Relaxed structures from a DFT study of the aqueous cleavage of the Ti-O bond of Ti(OH)3-OSi(OH)3 (a cluster model of a silicate of Ti) by H3PO4; 3 further explicit waters

They can include metastable forms and fragments. Learned potentials proposed many of the starting structures.

The reactants' complex (15 H, 14 O, 1 P, 1 Si and 1 Ti atoms, singlet), relaxed in B3LYP-D4 in a continuum of water:
32
pbc="F F F"
O -0.298 3.121 0.161
Si -1.199 2.164 -0.795
O -2.109 1.112 0.07
O -2.155 3.223 -1.6
O -0.277 1.314 -1.848
Ti 0.768 -0.062 -2.375
O -0.182 -1.602 -2.263
O 1.44 0.138 -4.039
O 2.081 -0.25 -1.076
O -1.19 -1.381 0.217
P -0.215 -1.635 1.327
O 1.028 -0.662 1.261
O -0.802 -1.427 2.753
O 0.307 -3.107 1.351
O 1.144 -3.793 -0.999
O 0.761 1.914 2.341
O -1.774 0.947 2.914
H 0.138 2.722 0.956
H -1.816 0.16 0.077
H -2.75 2.877 -2.281
H -0.702 -1.626 -1.412
H 1.575 0.972 -4.518
H 2.891 0.287 -1.06
H 0.658 -3.426 0.443
H 1.462 -0.519 0.352
H 1.023 1.015 2.048
H 2.11 -3.73 -1.061
H 0.802 -3.076 -1.578
H 1.521 2.282 2.816
H -0.926 1.444 2.944
H -1.234 -0.496 2.877
H -2.082 1.099 1.995

The products' complex (15 H, 14 O, 1 P, 1 Si and 1 Ti atoms, singlet), relaxed in B3LYP-D4 in a continuum of water:
32
pbc="F F F"
O 0.336 0.94 2.922
Si 0.588 -0.667 2.849
O 2.049 -1.117 2.299
O 0.54 -1.227 4.388
O -0.602 -1.33 1.919
Ti 0.663 1.73 -1
O 2.343 1.036 -1.23
O 0.521 2.459 0.678
O 0.212 2.897 -2.235
O -1.93 -1.716 -1.43
P -2.008 -0.197 -1.027
O -0.544 0.327 -1.125
O -2.415 -0.102 0.491
O -2.99 0.523 -1.874
O 0.046 -2.894 -0.164
O -2.14 2.682 -3.309
O 2.404 -1.565 -0.341
H 0.385 1.479 2.093
H 2.199 -1.278 1.331
H -0.16 -0.911 4.977
H 2.902 1.23 -2.001
H 0.06 3.3 0.837
H -0.702 2.889 -2.69
H -1.178 -2.23 -0.994
H -1.753 -0.535 1.118
H -0.362 -2.039 1.266
H 0.936 -2.501 -0.355
H 0.155 -3.857 -0.164
H -2.726 3.427 -3.106
H -2.503 1.914 -2.798
H 3.236 -2 -0.582
H 2.437 -0.663 -0.744

An intermediate (15 H, 14 O, 1 P, 1 Si and 1 Ti atoms, singlet), relaxed in B3LYP-D4 in a continuum of water:
32
pbc="F F F"
O -1.673 -1.999 -2.145
Si -1.501 -2.356 -0.565
O -2.69 -1.726 0.368
O -1.655 -3.966 -0.34
O -0.043 -1.82 -0.04
Ti 1.15 -0.477 0.211
O 2.66 -1.431 0.501
O 2.28 1.253 0.87
O 0.409 -0.208 2.111
O -0.728 0.414 -2.897
P 0.291 0.914 -1.928
O 0.826 2.305 -2.445
O -0.169 1.026 -0.445
O 1.497 -0.066 -1.688
O 2.361 3.499 -0.637
O -1.774 -1.33 2.942
O -2.818 0.921 0.171
H -1.351 -1.117 -2.473
H -2.847 -0.741 0.269
H -1.019 -4.561 -0.764
H 3.585 -1.139 0.509
H 3.184 1.094 1.183
H -0.442 -0.648 2.452
H -2.208 -1.594 2.097
H 1.425 2.788 -1.804
H 2.307 2.094 0.342
H 1.971 4.295 -0.24
H 3.252 3.759 -0.925
H -1.869 1.066 -0.065
H 0.514 0.653 2.545
H -1.602 -2.158 3.416
H -3.322 1.256 -0.586

An intermediate (15 H, 14 O, 1 P, 1 Si and 1 Ti atoms, singlet), relaxed in B3LYP-D4 in a continuum of water:
32
pbc="F F F"
O -2.112 -1.705 -1.291
Si -1.333 -2.599 -0.167
O -2.297 -2.774 1.139
O -1.062 -4.075 -0.819
O 0.066 -1.881 0.276
Ti 1.223 -0.529 0.639
O 2.778 -1.475 0.678
O 2.479 1.303 0.932
O 0.496 -0.048 2.267
O -0.825 0.096 -2.819
P -0.149 1.101 -1.947
O 0.73 2.1 -2.789
O -1.163 2.023 -1.173
O 0.806 0.469 -0.908
O 2.889 2.773 -1.38
O -2.204 -0.349 2.414
O -3.041 0.686 -0.01
H -1.604 -1.13 -1.924
H -2.365 -1.972 1.714
H -0.629 -4.752 -0.277
H 3.632 -1.081 0.92
H 3.305 1.236 1.435
H 0.926 0.629 2.816
H -2.573 -0.152 3.288
H 1.548 2.422 -2.305
H 2.683 1.812 0.109
H 3.707 2.533 -1.846
H 2.977 3.722 -1.189
H -1.91 1.518 -0.683
H -1.229 -0.188 2.478
H -2.798 0.45 0.916
H -2.952 -0.163 -0.493

An intermediate (15 H, 14 O, 1 P, 1 Si and 1 Ti atoms, singlet), relaxed in B3LYP-D4 in a continuum of water:
32
pbc="F F F"
O 3.223 -1.952 0.839
Si 2.217 -1.009 -0.029
O 1.245 -2.027 -0.869
O 2.998 -0.023 -1.051
O 1.298 -0.044 0.957
Ti 0.019 1.783 0.486
O -1.02 3.226 0.03
O 0.281 2.167 2.243
O 1.413 2.093 -0.685
O -2.457 -1.716 -0.368
P -1.92 -0.474 -0.988
O -3.033 0.298 -1.765
O -0.808 -0.757 -2.083
O -1.291 0.496 0.051
O -0.521 -3.258 0.701
O -2.589 2.791 -2.157
O 0.033 -1.475 2.718
H 3.853 -1.541 1.451
H 0.664 -2.634 -0.328
H 2.571 0.87 -1.102
H -0.811 4.141 0.279
H 0.828 -0.546 1.706
H 1.322 2.796 -1.349
H -2.058 2.955 -2.952
H -2.847 1.29 -1.961
H 1.06 1.852 2.731
H -1.32 -2.808 0.319
H -0.715 -4.207 0.724
H -0.017 -1.253 -1.735
H -2.007 3.042 -1.396
H 0.591 -1.827 3.429
H -0.201 -2.252 2.155
